Relaxed crystal structures

PbHf7Zr8O32 (I-42m), relaxed in r2SCAN:
{"group": "I-42m", "cell": {"a": 10.181, "c": 10.486}, "sites": [["Pb", "2a", 0, 0, 0], ["Hf", "2b", 0, 0, 0.5], ["Hf", "4c", 0, 0.5, 0], ["Hf", "8i", 0.2507, 0.2507, -0.0026], ["Zr", "16j", 0.2512, -0.0011, 0.2524], ["O", "8i", 0.1259, 0.1259, 0.1006], ["O", "8i", 0.1247, 0.1247, 0.3481], ["O", "8i", 0.1249, 0.1249, 0.5953], ["O", "8i", 0.134, 0.134, 0.8443], ["O", "16j", 0.3788, 0.8734, 0.0968], ["O", "16j", 0.3758, 0.8727, 0.3487]]}

BiHf7Zr8O32 (P-42m), relaxed in r2SCAN:
{"group": "P-42m", "cell": {"a": 10.197, "c": 10.492}, "sites": [["Bi", "1a", 0, 0, 0], ["Bi", "1b", 0.5, 0.5, 0.5], ["Hf", "1c", 0, 0, 0.5], ["Hf", "1d", 0.5, 0.5, 0], ["Hf", "2e", 0.5, 0, 0], ["Hf", "2f", 0.5, 0, 0.5], ["Hf", "4n", 0.2541, 0.2541, -0.0023], ["Hf", "4n", 0.7496, 0.7496, 0.4981], ["Zr", "8o", 0.2524, -0.0007, 0.2533], ["Zr", "8o", 0.7505, 0.5007, 0.7515], ["O", "4n", 0.1238, 0.1238, 0.0964], ["O", "4n", 0.1187, 0.1187, 0.3457], ["O", "4n", 0.1279, 0.1279, 0.5948], ["O", "4n", 0.132, 0.132, 0.8447], ["O", "4n", 0.6368, 0.6368, 0.6129], ["O", "4n", 0.6264, 0.6264, 0.8543], ["O", "4n", 0.6235, 0.6235, 0.0982], ["O", "4n", 0.6297, 0.6297, 0.3454], ["O", "8o", 0.3793, 0.8742, 0.097], ["O", "8o", 0.3853, 0.8844, 0.347], ["O", "8o", 0.875, 0.3704, 0.5958], ["O", "8o", 0.8723, 0.3689, 0.849]]}

BiHf7Zr8O32 (Cmm2), no spin, relaxed in r2SCAN:
{"group": "Cmm2", "cell": {"a": 14.326, "b": 14.541, "c": 10.51}, "sites": [["Bi", "2a", 0, 0, 0], ["Bi", "2b", 0, 0.5, 0.4791], ["Hf", "2a", 0, 0, 0.4677], ["Hf", "2b", 0, 0.5, 0.9761], ["Hf", "4c", 0.25, 0.25, 0.4754], ["Hf", "4c", 0.25, 0.25, 0.9874], ["Hf", "4d", 0.2504, 0, 0.9713], ["Hf", "4d", 0.2509, 0, 0.4836], ["Hf", "4e", 0, 0.2505, 0.4813], ["Hf", "4e", 0, 0.2564, 0.9677], ["Zr", "8f", 0.1235, 0.1254, 0.7213], ["Zr", "8f", 0.1246, 0.3779, 0.2243], ["Zr", "8f", 0.1269, 0.3741, 0.7286], ["Zr", "8f", 0.1277, 0.1291, 0.231], ["O", "4d", 0.1135, 0, 0.8784], ["O", "4d", 0.1199, 0, 0.1328], ["O", "4d", 0.1217, 0, 0.628], ["O", "4d", 0.1319, 0, 0.3798], ["O", "4d", 0.3619, 0, 0.3628], ["O", "4d", 0.37, 0, 0.632], ["O", "4d", 0.3742, 0, 0.1206], ["O", "4d", 0.3757, 0, 0.8785], ["O", "4e", 0, 0.1126, 0.319], ["O", "4e", 0, 0.1251, 0.5692], ["O", "4e", 0, 0.1328, 0.0706], ["O", "4e", 0, 0.1477, 0.8158], ["O", "4e", 0, 0.3647, 0.59], ["O", "4e", 0, 0.3703, 0.3233], ["O", "4e", 0, 0.3764, 0.0747], ["O", "4e", 0, 0.3756, 0.8296], ["O", "8f", 0.1205, 0.2426, 0.3826], ["O", "8f", 0.1274, 0.2517, 0.1301], ["O", "8f", 0.1308, 0.2595, 0.8817], ["O", "8f", 0.1329, 0.2499, 0.6301], ["O", "8f", 0.2447, 0.1142, 0.8243], ["O", "8f", 0.2464, 0.1226, 0.074], ["O", "8f", 0.2472, 0.3615, 0.3234], ["O", "8f", 0.2497, 0.124, 0.5724]]}

BiHf7Zr8O32 (Cmm2), relaxed in r2SCAN:
{"group": "Cmm2", "cell": {"a": 14.327, "b": 14.541, "c": 10.51}, "sites": [["Bi", "2a", 0, 0, -0.0001], ["Bi", "2b", 0, 0.5, 0.479], ["Hf", "2a", 0, 0, 0.4677], ["Hf", "2b", 0, 0.5, 0.976], ["Hf", "4c", 0.25, 0.25, 0.4754], ["Hf", "4c", 0.25, 0.25, 0.9874], ["Hf", "4d", 0.2504, 0, 0.9713], ["Hf", "4d", 0.2509, 0, 0.4836], ["Hf", "4e", 0, 0.2505, 0.4813], ["Hf", "4e", 0, 0.2564, 0.9677], ["Zr", "8f", 0.1235, 0.1254, 0.7213], ["Zr", "8f", 0.1246, 0.3779, 0.2243], ["Zr", "8f", 0.1269, 0.3741, 0.7286], ["Zr", "8f", 0.1277, 0.1291, 0.231], ["O", "4d", 0.1135, 0, 0.8785], ["O", "4d", 0.1199, 0, 0.1328], ["O", "4d", 0.1217, 0, 0.628], ["O", "4d", 0.1319, 0, 0.3799], ["O", "4d", 0.3619, 0, 0.3628], ["O", "4d", 0.3699, 0, 0.632], ["O", "4d", 0.3741, 0, 0.1205], ["O", "4d", 0.3757, 0, 0.8785], ["O", "4e", 0, 0.1127, 0.319], ["O", "4e", 0, 0.1251, 0.5692], ["O", "4e", 0, 0.1327, 0.0706], ["O", "4e", 0, 0.1476, 0.8158], ["O", "4e", 0, 0.3647, 0.5899], ["O", "4e", 0, 0.3703, 0.3232], ["O", "4e", 0, 0.3764, 0.0747], ["O", "4e", 0, 0.3756, 0.8296], ["O", "8f", 0.1205, 0.2426, 0.3826], ["O", "8f", 0.1274, 0.2517, 0.1301], ["O", "8f", 0.1307, 0.2594, 0.8817], ["O", "8f", 0.1329, 0.2499, 0.6301], ["O", "8f", 0.2447, 0.1143, 0.8244], ["O", "8f", 0.2464, 0.1226, 0.074], ["O", "8f", 0.2473, 0.3616, 0.3234], ["O", "8f", 0.2496, 0.124, 0.5724]]}

BiHf8Zr7O32 (Cmm2), relaxed in r2SCAN:
{"group": "Cmm2", "cell": {"a": 14.318, "b": 14.529, "c": 10.502}, "sites": [["Bi", "2a", 0, 0, 0], ["Bi", "2b", 0, 0.5, 0.4825], ["Zr", "2a", 0, 0, 0.4672], ["Zr", "2b", 0, 0.5, 0.9716], ["Zr", "4c", 0.25, 0.25, 0.4775], ["Zr", "4c", 0.25, 0.25, 0.9841], ["Zr", "4d", 0.2489, 0, 0.9734], ["Zr", "4d", 0.2521, 0, 0.4799], ["Zr", "4e", 0, 0.2501, 0.4802], ["Zr", "4e", 0, 0.2569, 0.971], ["Hf", "8f", 0.1226, 0.1244, 0.7206], ["Hf", "8f", 0.1239, 0.3789, 0.2237], ["Hf", "8f", 0.1275, 0.374, 0.7292], ["Hf", "8f", 0.1281, 0.1296, 0.2314], ["O", "4d", 0.1127, 0, 0.8765], ["O", "4d", 0.12, 0, 0.1337], ["O", "4d", 0.1222, 0, 0.6283], ["O", "4d", 0.1312, 0, 0.378], ["O", "4d", 0.3657, 0, 0.3604], ["O", "4d", 0.3711, 0, 0.6334], ["O", "4d", 0.3722, 0, 0.1202], ["O", "4d", 0.3727, 0, 0.877], ["O", "4e", 0, 0.1146, 0.3179], ["O", "4e", 0, 0.1245, 0.5715], ["O", "4e", 0, 0.1318, 0.072], ["O", "4e", 0, 0.1466, 0.8159], ["O", "4e", 0, 0.3643, 0.5908], ["O", "4e", 0, 0.3678, 0.3223], ["O", "4e", 0, 0.3781, 0.0766], ["O", "4e", 0, 0.3794, 0.8278], ["O", "8f", 0.122, 0.24, 0.3825], ["O", "8f", 0.1259, 0.2523, 0.1324], ["O", "8f", 0.129, 0.2632, 0.8822], ["O", "8f", 0.1326, 0.2494, 0.6327], ["O", "8f", 0.2431, 0.118, 0.8243], ["O", "8f", 0.2451, 0.1234, 0.0759], ["O", "8f", 0.2461, 0.365, 0.3233], ["O", "8f", 0.2506, 0.1234, 0.5743]]}

Hf8Zr7SbO32 (Cmm2), relaxed in r2SCAN:
{"group": "Cmm2", "cell": {"a": 14.237, "b": 14.575, "c": 10.479}, "sites": [["Sb", "2a", 0, 0, 0.0092], ["Sb", "2b", 0, 0.5, 0.4998], ["Zr", "2a", 0, 0, 0.4633], ["Zr", "2b", 0, 0.5, 0.9689], ["Zr", "4c", 0.25, 0.25, 0.4793], ["Zr", "4c", 0.25, 0.25, 0.9902], ["Zr", "4d", 0.2439, 0, 0.9715], ["Zr", "4d", 0.2551, 0, 0.4782], ["Zr", "4e", 0, 0.2518, 0.4812], ["Zr", "4e", 0, 0.2563, 0.9721], ["Hf", "8f", 0.1206, 0.1235, 0.7182], ["Hf", "8f", 0.1219, 0.3811, 0.223], ["Hf", "8f", 0.1295, 0.374, 0.7323], ["Hf", "8f", 0.1298, 0.1294, 0.2329], ["O", "4d", 0.1025, 0, 0.8815], ["O", "4d", 0.1141, 0, 0.1313], ["O", "4d", 0.1204, 0, 0.6263], ["O", "4d", 0.1344, 0, 0.3753], ["O", "4d", 0.3676, 0, 0.3578], ["O", "4d", 0.3776, 0, 0.6306], ["O", "4d", 0.3726, 0, 0.117], ["O", "4d", 0.3701, 0, 0.875], ["O", "4e", 0, 0.1103, 0.3136], ["O", "4e", 0, 0.1244, 0.5693], ["O", "4e", 0, 0.1288, 0.0625], ["O", "4e", 0, 0.1557, 0.8114], ["O", "4e", 0, 0.3671, 0.5901], ["O", "4e", 0, 0.3619, 0.3231], ["O", "4e", 0, 0.3788, 0.077], ["O", "4e", 0, 0.3812, 0.8274], ["O", "8f", 0.1219, 0.2331, 0.3867], ["O", "8f", 0.1253, 0.2523, 0.1352], ["O", "8f", 0.1309, 0.2691, 0.886], ["O", "8f", 0.1329, 0.2498, 0.635], ["O", "8f", 0.2391, 0.1153, 0.8258], ["O", "8f", 0.2431, 0.1223, 0.0787], ["O", "8f", 0.2428, 0.3633, 0.3255], ["O", "8f", 0.2521, 0.1221, 0.5767]]}

BiHf8Zr7O32 (Cm), relaxed in r2SCAN:
{"group": "Cm", "cell": {"a": 14.658, "b": 14.233, "c": 10.541, "beta": 90.85}, "sites": [["Bi", "2a", -0.0088, 0, 0.0087], ["Bi", "2a", 0.2527, 0, 0.9644], ["Zr", "2a", 0.7392, 0, 0.9656], ["Zr", "2a", 0.5032, 0, 0.485], ["Zr", "2a", 0.0042, 0, 0.4801], ["Zr", "2a", 0.5037, 0, 0.9712], ["Zr", "2a", 0.256, 0, 0.4759], ["Zr", "2a", 0.7499, 0, 0.4773], ["Zr", "4b", 0.2549, 0.2458, 0.4814], ["Zr", "4b", 0.2513, 0.2478, 0.9881], ["Zr", "4b", -0.0008, 0.2473, 0.9725], ["Zr", "4b", 0.0014, 0.2509, 0.4755], ["Hf", "4b", 0.1344, 0.1235, 0.7165], ["Hf", "4b", 0.8805, 0.121, 0.7207], ["Hf", "4b", 0.3855, 0.1223, 0.2194], ["Hf", "4b", 0.6247, 0.1245, 0.2327], ["Hf", "4b", 0.3805, 0.1302, 0.7267], ["Hf", "4b", 0.6278, 0.1295, 0.7258], ["Hf", "4b", 0.1315, 0.1238, 0.2232], ["Hf", "4b", 0.8684, 0.1296, 0.2359], ["O", "4b", -0.0157, 0.1106, 0.8855], ["O", "4b", -0.0073, 0.117, 0.1447], ["O", "4b", 0.0039, 0.1178, 0.6336], ["O", "4b", -0.0281, 0.1253, 0.3913], ["O", "4b", -0.0063, 0.3789, 0.3754], ["O", "4b", 0.0027, 0.3737, 0.6276], ["O", "4b", 0.0075, 0.3616, 0.1254], ["O", "4b", -0.0071, 0.3745, 0.8787], ["O", "2a", 0.1011, 0, 0.3204], ["O", "2a", 0.849, 0, 0.3162], ["O", "2a", 0.1303, 0, 0.5702], ["O", "2a", 0.8737, 0, 0.5718], ["O", "2a", 0.123, 0, 0.0818], ["O", "2a", 0.8588, 0, 0.0743], ["O", "2a", 0.1334, 0, 0.814], ["O", "2a", 0.8426, 0, 0.8132], ["O", "2a", 0.3793, 0, 0.5713], ["O", "2a", 0.6276, 0, 0.5774], ["O", "2a", 0.3603, 0, 0.3224], ["O", "2a", 0.622, 0, 0.3281], ["O", "2a", 0.3953, 0, 0.0883], ["O", "2a", 0.6233, 0, 0.0796], ["O", "2a", 0.3775, 0, 0.8152], ["O", "2a", 0.6188, 0, 0.8209], ["O", "4b", 0.2275, 0.1235, 0.3812], ["O", "4b", 0.7388, 0.1298, 0.3847], ["O", "4b", 0.257, 0.1273, 0.1357], ["O", "4b", 0.7428, 0.1368, 0.1374], ["O", "4b", 0.2505, 0.1407, 0.8598], ["O", "4b", 0.726, 0.1322, 0.8867], ["O", "4b", 0.2573, 0.1245, 0.6223], ["O", "4b", 0.7509, 0.1309, 0.6349], ["O", "4b", 0.1002, 0.2435, 0.8116], ["O", "4b", 0.8811, 0.2428, 0.824], ["O", "4b", 0.1235, 0.2252, 0.0629], ["O", "4b", 0.877, 0.2472, 0.0777], ["O", "4b", 0.3626, 0.2417, 0.3272], ["O", "4b", 0.6047, 0.253, 0.3154], ["O", "4b", 0.1266, 0.2461, 0.5689], ["O", "4b", 0.8789, 0.2489, 0.5778]]}

BiHf8Zr7O32 (P1), relaxed in r2SCAN:
{"group": "P1", "cell": {"a": 17.147, "b": 8.57, "c": 9.546, "alpha": 110.85, "beta": 108.05, "gamma": 104.97}, "sites": [["Bi", "1a", -0.0001, -0.0015, -0.0024], ["Bi", "1a", 0.4998, 0.001, 0.0018], ["Hf", "1a", 0.128, 0.2336, 0.5653], ["Hf", "1a", 0.6266, 0.2317, 0.5633], ["Hf", "1a", 0.1289, 0.7323, 0.0641], ["Hf", "1a", 0.6274, 0.7305, 0.0639], ["Hf", "1a", 0.2302, 0.7031, 0.7446], ["Hf", "1a", 0.7301, 0.709, 0.7475], ["Hf", "1a", 0.2326, 0.2081, 0.2497], ["Hf", "1a", 0.7325, 0.2066, 0.2488], ["Hf", "1a", 0.3753, 0.2364, 0.0653], ["Hf", "1a", 0.8747, 0.2379, 0.065], ["Hf", "1a", 0.377, 0.7309, 0.5611], ["Hf", "1a", 0.8769, 0.7312, 0.5626], ["Hf", "1a", 0.4814, 0.2052, 0.7435], ["Hf", "1a", 0.9829, 0.2105, 0.7471], ["Hf", "1a", 0.4825, 0.7061, 0.2463], ["Hf", "1a", 0.9817, 0.709, 0.25], ["Zr", "1a", 0.0027, 0.4984, 0.4975], ["Zr", "1a", 0.5017, 0.4976, 0.4957], ["Zr", "1a", 0.1498, 0.0242, 0.8136], ["Zr", "1a", 0.6472, 0.0251, 0.8151], ["Zr", "1a", 0.1476, 0.5288, 0.3149], ["Zr", "1a", 0.6494, 0.5269, 0.3169], ["Zr", "1a", 0.2523, 0.9985, 0.4966], ["Zr", "1a", 0.7516, 0.9971, 0.4986], ["Zr", "1a", 0.2537, 0.4993, 0.9982], ["Zr", "1a", 0.752, 0.4995, 0.9958], ["Zr", "1a", 0.3968, 0.0241, 0.3168], ["Zr", "1a", 0.8974, 0.0229, 0.3185], ["Zr", "1a", 0.3984, 0.5208, 0.8116], ["Zr", "1a", 0.8966, 0.5201, 0.8106], ["O", "1a", 0.0096, 0.9693, 0.7698], ["O", "1a", 0.5085, 0.9676, 0.7449], ["O", "1a", 0.1105, 0.2476, 0.1677], ["O", "1a", 0.6191, 0.2624, 0.1736], ["O", "1a", 0.132, 0.9608, 0.0186], ["O", "1a", 0.6425, 0.9609, 0.0202], ["O", "1a", 0.8704, 0.7644, 0.7974], ["O", "1a", 0.3603, 0.74, 0.7764], ["O", "1a", 0.9371, 0.0757, 0.1482], ["O", "1a", 0.4346, 0.088, 0.1586], ["O", "1a", 0.9443, 0.1715, 0.9218], ["O", "1a", 0.4388, 0.1757, 0.9142], ["O", "1a", 0.9995, 0.7707, 0.0446], ["O", "1a", 0.4996, 0.7442, 0.0463], ["O", "1a", 0.0087, 0.4709, 0.267], ["O", "1a", 0.5095, 0.4706, 0.265], ["O", "1a", 0.0215, 0.9853, 0.3927], ["O", "1a", 0.5212, 0.9834, 0.3901], ["O", "1a", 0.0208, 0.4859, 0.8939], ["O", "1a", 0.5237, 0.4813, 0.8823], ["O", "1a", 0.1091, 0.7466, 0.6678], ["O", "1a", 0.6108, 0.7486, 0.6671], ["O", "1a", 0.118, 0.2585, 0.7931], ["O", "1a", 0.6217, 0.2674, 0.7963], ["O", "1a", 0.118, 0.7614, 0.2914], ["O", "1a", 0.622, 0.7648, 0.2995], ["O", "1a", 0.1301, 0.4598, 0.5162], ["O", "1a", 0.6313, 0.4619, 0.5179], ["O", "1a", 0.1869, 0.0681, 0.6427], ["O", "1a", 0.6869, 0.0703, 0.6436], ["O", "1a", 0.1868, 0.5688, 0.1431], ["O", "1a", 0.6897, 0.5742, 0.1458], ["O", "1a", 0.1927, 0.1666, 0.419], ["O", "1a", 0.6936, 0.1671, 0.4196], ["O", "1a", 0.1932, 0.6654, 0.9185], ["O", "1a", 0.6957, 0.6691, 0.9204], ["O", "1a", 0.2455, 0.7683, 0.5424], ["O", "1a", 0.7513, 0.7706, 0.5481], ["O", "1a", 0.2475, 0.267, 0.0447], ["O", "1a", 0.7509, 0.2729, 0.0463], ["O", "1a", 0.2568, 0.4625, 0.7658], ["O", "1a", 0.7601, 0.4703, 0.7642], ["O", "1a", 0.2578, 0.9678, 0.2642], ["O", "1a", 0.7619, 0.9709, 0.2737], ["O", "1a", 0.2681, 0.4832, 0.3887], ["O", "1a", 0.7744, 0.4871, 0.3963], ["O", "1a", 0.2706, 0.9823, 0.8915], ["O", "1a", 0.7736, 0.9875, 0.8891], ["O", "1a", 0.3596, 0.2471, 0.6619], ["O", "1a", 0.8609, 0.2473, 0.669], ["O", "1a", 0.3605, 0.7488, 0.166], ["O", "1a", 0.8617, 0.7499, 0.1693], ["O", "1a", 0.3674, 0.2699, 0.301], ["O", "1a", 0.87, 0.261, 0.2928], ["O", "1a", 0.3785, 0.4595, 0.0169], ["O", "1a", 0.8826, 0.4646, 0.0176], ["O", "1a", 0.3774, 0.9578, 0.5135], ["O", "1a", 0.8843, 0.9627, 0.521], ["O", "1a", 0.4388, 0.5721, 0.6438], ["O", "1a", 0.9372, 0.5695, 0.6438], ["O", "1a", 0.4405, 0.6606, 0.4139], ["O", "1a", 0.9446, 0.6698, 0.4214], ["O", "1a", 0.4988, 0.2668, 0.5442], ["O", "1a", 0.9989, 0.2705, 0.5478]]}
